Relaxed surfaces of Ta3Ga2N (P4132)

Miller indices refer to the conventional cell with roughly a = 7.0 Å. A slab's termination, or an adsorbate's site, needn't be the most stable one. Unless it was free, the lattice is the bulk crystal's, which may come from another functional.

A (110) slab (24 Ga, 12 N and 36 Ta atoms), relaxed in r2SCAN:
72
Lattice="6.9799 0 0 0 9.8711 0 0 0 28.9256" pbc="T T F"
Ga 3.954 2.416 7.62
Ga 4.771 4.988 7.62
Ta 5.412 7.705 7.661
Ta 3.313 9.57 7.661
Ga 5.893 0.594 7.969
Ga 2.832 6.81 7.969
N 0.872 3.702 8.439
Ta 1.423 1.682 8.779
Ta 0.322 5.721 8.779
Ta 0.872 8.637 9.024
Ta 6.081 3.244 9.492
Ta 2.644 4.159 9.492
N 6.086 7.417 9.556
N 2.639 9.857 9.556
Ta 4.362 8.637 10.082
Ta 3.79 1.645 10.394
Ta 4.935 5.758 10.394
Ga 6.448 0.682 10.652
Ga 2.277 6.721 10.652
N 4.362 3.702 10.772
Ga 1.246 2.446 11.449
Ga 0.499 4.957 11.449
Ta 6.69 7.774 11.585
Ta 2.034 9.5 11.585
Ta 5.573 2.875 12.374
Ta 3.152 4.528 12.374
Ga 4.775 0.011 12.56
Ga 3.95 7.392 12.56
Ga 3.01 1.788 13.23
Ga 5.714 5.615 13.23
N 0.872 8.637 13.237
Ta 0.314 0.835 13.616
Ta 1.431 6.568 13.616
Ta 0.872 3.702 14.021
N 6.107 2.461 14.463
N 2.617 4.943 14.463
Ta 6.107 8.172 14.463
Ta 2.617 9.102 14.463
Ta 4.362 3.702 14.905
Ta 4.921 0.835 15.31
Ta 3.804 6.568 15.31
Ga 2.224 1.788 15.696
Ga 6.5 5.615 15.696
N 4.362 8.637 15.688
Ga 0.46 0.011 16.366
Ga 1.285 7.392 16.366
Ta 6.642 2.875 16.552
Ta 2.083 4.528 16.552
Ta 5.524 7.774 17.341
Ta 3.201 9.5 17.341
Ga 3.989 2.446 17.477
Ga 4.736 4.957 17.477
N 0.872 3.702 18.154
Ga 5.767 0.682 18.274
Ga 2.958 6.721 18.274
Ta 1.445 1.645 18.531
Ta 0.3 5.758 18.531
Ta 0.872 8.637 18.843
Ta 6.134 3.244 19.434
Ta 2.591 4.159 19.434
N 6.129 7.417 19.369
N 2.596 9.857 19.369
Ta 4.362 8.637 19.901
Ta 3.812 1.682 20.147
Ta 4.913 5.721 20.147
N 4.362 3.702 20.487
Ga 6.322 0.594 20.957
Ga 2.403 6.81 20.957
Ga 1.281 2.416 21.306
Ga 0.464 4.988 21.306
Ta 6.803 7.705 21.264
Ta 1.922 9.57 21.264

A (111) slab (24 Ga, 12 N and 36 Ta atoms), relaxed in r2SCAN with the first 24 atoms held:
72
Lattice="9.8711 0 0 4.9356 8.5486 0 0 0 26.5373" pbc="T T F"
Ga 9.871 5.699 11.48
N 4.936 2.85 11.809
Ta 10.652 2.85 11.809
Ta 7.013 6.447 11.809
Ta 11.948 7.8 11.809
Ga 0 0 12.138
Ga 2.468 0.64 12.59
Ga 8.083 1.817 12.59
Ga 4.256 6.092 12.59
Ta 5.326 1.199 13.186
Ta 3.311 3.336 13.186
Ta 6.169 4.013 13.186
N 11.105 3.562 13.824
Ta 9.028 4.238 13.824
N 7.403 5.699 13.824
Ta 11.558 5.699 13.824
Ta 9.028 7.16 13.824
N 11.105 7.836 13.824
Ta 10.262 1.65 14.462
Ta 6.169 7.385 14.462
Ta 13.182 8.062 14.462
Ga 3.148 1.032 15.057
Ga 7.403 2.21 15.057
Ga 4.256 5.307 15.057
Ga 0 0 7.471
Ta 7.073 0.757 7.94
Ta 2.055 2.045 7.94
Ta 5.679 5.747 7.94
Ga 4.936 2.85 8.062
N 9.871 5.699 8.103
Ga 4.24 0.38 8.377
Ga 7.422 3.482 8.377
Ga 3.145 4.687 8.377
Ta 10.368 4.069 9.161
Ta 8.211 6.084 9.161
Ta 11.035 6.945 9.161
Ta 9.049 1.489 9.742
Ta 13.929 7.092 9.742
Ta 6.636 8.516 9.742
N 7.441 0.038 9.829
N 1.247 2.085 9.829
N 6.118 6.426 9.829
Ta 6.159 1.674 10.45
Ta 3.306 2.377 10.45
Ta 5.341 4.497 10.45
Ga 8.077 3.86 10.964
Ga 12.361 5.065 10.964
Ga 9.175 8.172 10.964
Ga 4.936 2.85 15.464
Ta 5.725 0.039 15.82
Ta 2.107 3.571 15.82
Ta 6.975 4.938 15.82
N 0 0 15.903
Ga 9.871 5.699 16.18
Ga 9.184 3.266 16.56
Ga 12.322 6.32 16.56
Ga 8.108 7.511 16.56
Ta 8.202 0.369 17.332
Ta 1.154 1.261 17.332
Ta 5.451 6.918 17.332
Ta 4.023 1.472 17.719
Ta 6.585 2.748 17.719
Ta 4.199 4.329 17.719
N 6.066 0.744 17.933
N 2.547 2.923 17.933
N 6.194 4.881 17.933
Ta 11.113 4.422 18.36
Ta 8.144 5.262 18.36
Ta 10.356 7.413 18.36
Ga 9.057 2.636 18.977
Ga 12.931 6.526 18.977
Ga 7.625 7.935 18.977

A (221) slab (40 Ga, 20 N and 60 Ta atoms), relaxed in r2SCAN with the first 40 atoms held:
120
Lattice="9.8711 0 0 4.9356 14.8067 0 0 0 26.7943" pbc="T T F"
Ta 11.105 12.901 11.225
Ta 7.013 3.051 11.255
Ga 7.403 5.901 11.261
Ta 4.092 9.699 11.468
Ta 10.262 6.601 11.682
N 6.169 9.049 11.652
Ga 4.256 2.921 12.103
Ta 5.717 14.395 12.234
N 9.871 14.395 12.234
Ga 9.191 11.063 12.364
N 11.105 4.936 12.816
Ta 5.326 7.383 12.786
Ta 9.028 4.285 13
Ta 6.169 1.083 13.242
Ga 12.339 8.083 13.207
Ta 11.948 10.933 13.213
Ga 4.936 11.743 13.326
Ga 13.019 13.615 13.267
Ta 3.311 0.432 13.426
Ta 1.687 2.879 13.397
N 7.403 2.879 13.397
Ta 3.311 5.326 13.368
Ga 8.083 6.95 13.528
Ga 9.871 8.822 13.468
Ta 6.169 4.675 13.552
Ta 7.013 9.631 13.581
Ga 7.403 12.482 13.587
Ta 9.028 1.474 13.795
N 1.234 0.823 13.979
Ta 10.262 13.182 14.008
Ga 4.256 9.502 14.43
N 4.936 6.169 14.56
Ta 10.652 6.169 14.56
Ga 4.256 2.837 14.691
N 11.105 11.516 15.142
Ta 5.326 13.963 15.113
Ta 9.028 10.865 15.326
Ta 7.013 2.707 15.54
Ga 12.339 14.664 15.534
Ta 6.169 7.664 15.569
Ga 9.093 4.657 7.607
Ta 5.767 1.15 7.812
N 9.949 1.423 7.908
N 6.121 6.51 8.276
Ta 10.14 9.012 8.338
Ga 3.126 0.521 8.387
Ga 7.397 9.705 8.434
Ta 4.15 5.911 8.548
Ga 3.017 8.52 8.492
Ta 1.203 2.927 8.635
N 2.577 4.53 8.597
Ga 9.875 13.413 8.6
Ta 7.024 12.613 8.697
Ta 8.241 1.996 8.795
Ta 6.621 4.529 8.782
Ta 8.14 6.949 8.781
Ga 4.921 10.508 8.793
Ga 12.426 14.02 8.789
Ta 11.059 6.231 8.873
Ta 11.974 11.125 9.008
Ta 4.109 3.132 9.15
Ta 0.491 0.072 9.343
N 6.169 2.491 9.312
Ga 9.216 11.183 9.673
N 9.889 7.783 9.935
Ta 5.695 7.873 9.891
Ga 9.191 4.467 10.109
Ta 5.37 0.799 10.473
N 6.172 13.148 10.511
Ta 13.984 12.498 10.603
Ga 2.496 1.504 10.817
Ta 2.124 4.428 10.881
Ga 3.141 7.124 10.858
Ga 4.912 5.173 11.03
Ta 11.104 9.304 10.964
Ta 8.246 13.559 11.039
Ga 9.906 2.234 11.147
Ta 8.234 8.661 11.089
Ta 6.627 11.102 11.07
N 12.339 11.1 11.071
Ga 8.099 0.326 11.153
Ga 8.066 5.436 15.637
Ga 4.909 0.572 15.742
Ga 9.88 3.542 15.665
N 7.396 9.478 15.723
Ta 11.556 9.466 15.727
Ta 13.175 11.905 15.712
Ta 3.311 7.009 15.765
Ta 6.166 11.264 15.827
Ta 2.118 1.362 15.909
Ga 2.495 4.269 15.941
Ga 8.071 13.438 15.945
Ta 9.042 8.086 16.182
N 11.099 7.418 16.29
Ta 5.41 4.959 16.392
Ga 9.203 1.294 16.675
Ta 10.636 12.708 16.903
N 4.968 12.799 16.86
Ga 4.277 9.388 17.096
Ta 10.302 5.715 17.375
Ta 4.175 2.613 17.549
N 6.166 3.26 17.557
Ta 7.014 9.408 17.787
Ta 6.613 1.197 17.938
Ta 8.166 3.722 17.901
Ta 6.102 14.377 17.936
Ga 7.522 6.515 17.978
Ga 9.857 10.061 18.005
Ta 13.082 13.62 18.026
Ta 1.24 2.866 18.124
Ta 12.005 7.945 18.104
N 2.567 1.27 18.175
Ga 4.942 7.152 18.21
Ta 9.084 14.681 18.234
Ga 3.03 5.173 18.339
Ga 7.958 12.025 18.276
Ga 12.332 10.858 18.352
Ta 5.195 11.562 18.448
N 11.046 14.05 18.542
Ga 9.074 1.321 19.17

A (211) slab (32 Ga, 16 N and 48 Ta atoms), relaxed in r2SCAN:
96
Lattice="9.8711 0 0 0 12.0896 0 0 0 26.2264" pbc="T T F"
Ga 9.055 1.091 7.677
Ta 8.105 10.47 7.725
Ta 7.134 3.101 7.838
N 6.117 10.568 8.037
Ta 1.189 11.376 7.977
Ga 9.841 3.746 8.09
Ga 8.087 7.799 8.336
Ta 5.355 8.431 8.36
Ga 2.552 8.855 8.495
Ta 4.18 11.145 8.557
N 2.576 0.476 8.744
Ga 2.492 4.188 8.674
Ta 6.573 0.489 8.904
Ta 0.744 6.465 8.916
N 5.093 6.487 8.851
Ga 8.065 5.334 9.131
Ta 4.052 1.821 9.356
Ga 0.097 9.269 9.378
N 6.11 2.533 9.512
Ta 5.377 4.617 9.541
Ta 1.188 1.781 9.819
Ga 9.168 11.784 9.912
Ta 6.935 9.945 10.106
Ta 8.215 2.498 10.243
Ta 3.337 6.615 10.152
Ta 2.09 11.214 10.539
Ta 6.192 7.213 10.635
Ga 4.184 9.315 10.654
Ta 0.357 4.518 10.923
N 1.264 6.523 10.924
Ga 4.905 11.799 11.106
Ga 3.133 3.789 11.184
Ta 9.066 7.189 11.21
N 0.078 2.484 11.624
Ta 5.695 2.49 11.644
Ga 7.381 0.181 11.719
Ga 7.421 4.883 11.668
Ta 1.683 8.557 11.675
N 7.469 8.565 11.717
Ga 3.12 1.326 12.058
Ta 9.031 9.933 12.238
Ga 4.92 5.305 12.3
Ta 0.372 0.507 12.415
N 1.226 10.558 12.447
Ga 4.257 7.766 12.721
Ta 2.075 5.904 12.809
Ta 6.156 9.91 12.88
Ta 8.261 2.545 13.101
Ta 3.326 10.552 13.125
Ta 1.22 3.187 13.347
Ta 7.011 7.193 13.418
Ga 9.192 5.331 13.505
Ta 5.308 0.501 13.811
N 6.161 2.539 13.78
Ga 9.855 7.792 13.926
Ta 4.095 3.164 13.988
Ga 8.056 11.771 14.169
Ga 2.446 0.826 14.507
N 2.533 4.532 14.509
Ta 6.619 4.54 14.552
Ga 2.485 8.214 14.559
Ta 0.759 10.607 14.582
N 5.014 10.613 14.602
Ta 4.13 5.908 15.017
Ga 8.068 9.308 15.042
Ga 9.841 1.298 15.12
N 6.199 6.574 15.303
Ta 5.292 8.579 15.303
Ga 9.119 3.782 15.572
Ta 1.256 5.884 15.592
Ta 7.026 1.883 15.687
Ta 3.279 10.599 15.983
Ta 1.999 3.152 16.121
Ta 8.272 6.482 16.074
Ga 4.232 1.313 16.314
Ta 6.124 11.316 16.407
Ta 0.441 8.481 16.685
N 1.174 10.564 16.715
Ga 5.032 3.828 16.849
Ta 8.987 11.276 16.87
Ga 3.129 7.763 17.095
Ta 1.638 0.519 17.323
Ta 5.679 6.632 17.31
N 0.157 6.61 17.375
N 7.512 0.531 17.482
Ga 7.428 8.909 17.552
Ta 9.116 1.952 17.669
Ga 7.487 4.242 17.731
Ta 0.42 4.666 17.866
Ga 3.151 5.298 17.891
Ga 4.906 9.351 18.136
Ta 6.125 1.721 18.25
N 1.181 2.529 18.189
Ta 2.199 9.996 18.389
Ta 3.169 2.627 18.501
Ga 4.12 12.006 18.549

A (210) slab (32 Ga, 16 N and 48 Ta atoms), relaxed in r2SCAN:
96
Lattice="6.9799 0 0 0 15.6076 0 0 0 27.1784" pbc="T T F"
Ga 4.817 4.178 7.602
Ta 1.472 0.512 7.737
N 2.787 14.565 7.675
N 0.922 2.53 7.911
Ga 0.555 8.918 7.895
Ga 2.085 11.017 7.898
Ta 4.038 13.07 7.885
Ta 5.56 6.817 8.327
Ga 2.944 5.763 8.435
Ga 6.31 14.588 8.486
Ta 6.057 1.913 8.764
Ta 0.335 4.457 8.824
Ta 2.718 2.788 8.929
Ta 3.297 8.536 8.894
Ta 3.775 0.123 9.167
Ta 6.597 11.842 9.157
Ta 1.859 13.512 9.44
Ga 5.794 9.219 9.796
Ga 3.944 11.127 9.82
Ta 0.957 7.116 9.988
N 4.372 1.979 10.095
N 6.154 5.847 10.085
Ga 1.089 0.443 10.331
Ta 4.99 4.024 10.413
Ta 1.44 9.942 10.644
Ga 4.79 13.522 10.551
N 2.694 8.154 10.849
N 0.892 12.06 10.83
Ga 2.322 4.817 10.922
Ta 4.43 6.853 10.937
Ga 0.512 2.887 11.131
Ta 5.541 0.662 11.387
Ta 3.134 2.207 11.845
Ga 2.979 14.945 11.773
Ta 6.103 11.279 11.882
Ta 0.294 13.902 11.872
Ta 6.713 5.545 12.15
Ga 6.522 8.447 12.196
Ta 3.851 9.479 12.151
Ta 2.599 12.123 12.177
Ta 2.077 7.186 12.679
Ga 3.969 4.908 12.947
Ga 5.715 2.986 13.045
Ta 0.854 0.921 13.163
N 4.367 11.323 13.204
N 6.111 15.201 13.229
Ga 1.286 9.906 13.451
Ta 4.913 13.407 13.475
Ta 1.423 3.761 13.703
Ga 4.776 7.262 13.727
N 2.621 1.967 13.95
Ta 4.344 0.64 14.016
N 0.877 5.846 13.974
Ga 2.225 14.182 14.133
Ga 0.479 12.261 14.232
Ta 5.567 9.982 14.499
Ta 6.089 5.046 15.002
Ta 0.361 7.69 15.028
Ga 3.032 8.721 14.982
Ta 3.223 11.624 15.028
Ta 3.784 3.266 15.306
Ta 2.613 5.89 15.296
Ta 6.624 14.961 15.333
Ga 6.469 2.223 15.405
Ta 2.051 0.899 15.791
Ga 4.001 14.281 16.047
Ta 0.941 10.315 16.241
N 4.382 5.108 16.348
N 6.184 9.015 16.329
Ga 5.812 12.351 16.257
Ta 4.93 7.226 16.534
Ga 1.3 3.647 16.628
Ga 4.579 1.117 16.848
Ta 1.5 13.144 16.766
N 2.664 11.321 17.094
N 0.882 15.189 17.083
Ta 4.447 10.052 17.19
Ga 0.454 6.042 17.358
Ga 2.305 7.95 17.382
Ta 5.348 3.656 17.738
Ta 0.285 1.437 18.011
Ta 3.107 5.327 18.022
Ta 6.208 14.38 18.249
Ta 6.787 8.632 18.284
Ta 3.825 12.712 18.355
Ta 2.567 15.255 18.414
Ga 2.82 2.581 18.692
Ga 6.434 11.405 18.744
Ta 2.07 10.352 18.852
Ta 0.548 4.099 19.293
Ga 5.575 6.151 19.281
Ga 4.045 8.251 19.284
N 4.412 14.638 19.268
Ta 4.962 1.049 19.442
N 6.277 2.603 19.504
Ga 1.327 12.99 19.576

A (310) slab (40 Ga, 20 N and 60 Ta atoms), relaxed in r2SCAN:
120
Lattice="6.9799 0 0 0 22.0725 0 0 0 26.049" pbc="T T F"
Ga 4.743 19.171 7.604
N 0.856 17.596 7.824
N 6.083 4.844 8.098
Ta 6.563 11.104 8.138
Ga 6.431 13.851 8.086
Ta 5.079 3.119 8.246
Ga 5.863 8.355 8.172
Ta 0.68 6.178 8.37
Ga 3.935 10.181 8.441
Ta 6.088 16.839 8.399
Ga 2.357 3.768 8.52
Ga 0.528 1.728 8.581
Ta 3.821 14.912 8.627
Ga 2.867 20.585 8.633
Ta 2.09 12.387 8.688
Ta 2.618 17.536 8.67
Ta 5.457 21.771 8.679
Ta 0.274 19.361 8.908
Ta 4.374 5.941 8.973
N 2.613 7.12 9.005
Ta 1.453 8.937 9.187
Ta 3.235 1.2 9.47
Ga 1.268 15.028 9.549
Ga 4.743 12.454 9.62
N 0.9 10.994 9.712
N 4.406 16.583 9.721
Ta 6.639 4.351 10.151
Ta 4.939 18.573 10.339
N 6.054 20.456 10.276
Ta 0.865 21.725 10.387
Ga 6.464 7.262 10.53
Ga 5.751 1.725 10.58
Ta 3.809 8.226 10.586
Ta 6.126 10.064 10.637
Ga 3.912 3.656 10.705
Ta 2.024 5.921 10.798
Ta 5.601 15.071 10.783
Ta 0.291 12.705 10.947
Ga 0.505 17.311 10.886
Ta 2.596 10.867 11.038
Ga 2.993 13.733 11.048
Ga 2.277 19.276 10.969
Ta 4.381 21.317 11.276
N 2.629 0.515 11.385
Ta 1.44 2.355 11.384
Ta 3.148 16.546 11.468
Ga 4.766 5.811 11.828
N 0.918 4.403 11.904
N 4.356 9.928 11.895
Ga 1.267 8.499 11.953
Ta 6.694 19.848 12.285
Ta 4.915 11.951 12.525
N 6.13 13.759 12.496
Ta 0.882 15.098 12.634
Ga 6.51 0.619 12.804
Ta 3.823 1.651 12.834
Ga 5.717 17.166 12.787
Ta 6.129 3.468 12.851
Ta 5.536 8.432 12.988
Ga 3.955 19.078 12.967
Ga 0.465 10.72 13.082
Ta 2.046 21.366 13.061
Ta 2.639 4.258 13.198
Ta 0.333 6.074 13.215
Ga 3.02 7.106 13.245
Ga 2.227 12.632 13.262
Ta 4.372 14.7 13.415
Ta 1.425 17.847 13.524
N 2.64 16.039 13.553
Ta 3.204 9.95 13.764
N 4.408 3.322 14.145
Ga 4.757 21.299 14.096
Ga 1.276 1.914 14.221
N 0.866 19.87 14.154
Ta 6.638 13.252 14.581
Ta 4.93 5.371 14.665
N 6.119 7.21 14.664
Ta 0.891 8.481 14.773
Ga 6.483 16.065 15.001
Ta 6.086 18.931 15.011
Ga 5.767 10.521 15.08
Ta 3.781 17.093 15.102
Ga 3.995 12.487 15.163
Ta 5.514 1.804 15.251
Ga 0.422 4.069 15.344
Ta 2.111 14.727 15.266
Ta 2.636 19.734 15.412
Ga 2.974 0.464 15.519
Ga 2.261 6.001 15.469
Ta 0.319 21.572 15.463
Ta 4.355 8.073 15.662
Ta 1.449 11.224 15.71
N 2.564 9.342 15.773
Ta 3.149 3.375 15.898
N 0.916 13.215 16.328
N 4.39 18.804 16.337
Ga 1.253 17.343 16.429
Ga 4.758 14.77 16.5
Ta 6.725 6.525 16.579
Ta 4.943 20.861 16.862
N 6.103 0.606 17.044
Ta 0.884 1.784 17.076
Ta 3.764 10.437 17.141
Ta 1.967 8.027 17.37
Ga 6.357 9.213 17.416
Ta 6.108 12.262 17.379
Ta 0.331 14.885 17.422
Ta 5.58 17.411 17.361
Ga 5.847 3.958 17.529
Ga 4.018 5.998 17.468
Ta 2.598 12.959 17.65
Ga 0.445 19.617 17.608
Ta 4.17 1.547 17.679
Ta 1.589 4.606 17.803
Ta 3.073 18.694 17.911
Ga 2.373 21.443 17.877
N 2.594 2.882 17.951
Ga 2.941 15.947 17.963
N 4.346 12.202 18.225
Ga 1.253 10.627 18.445
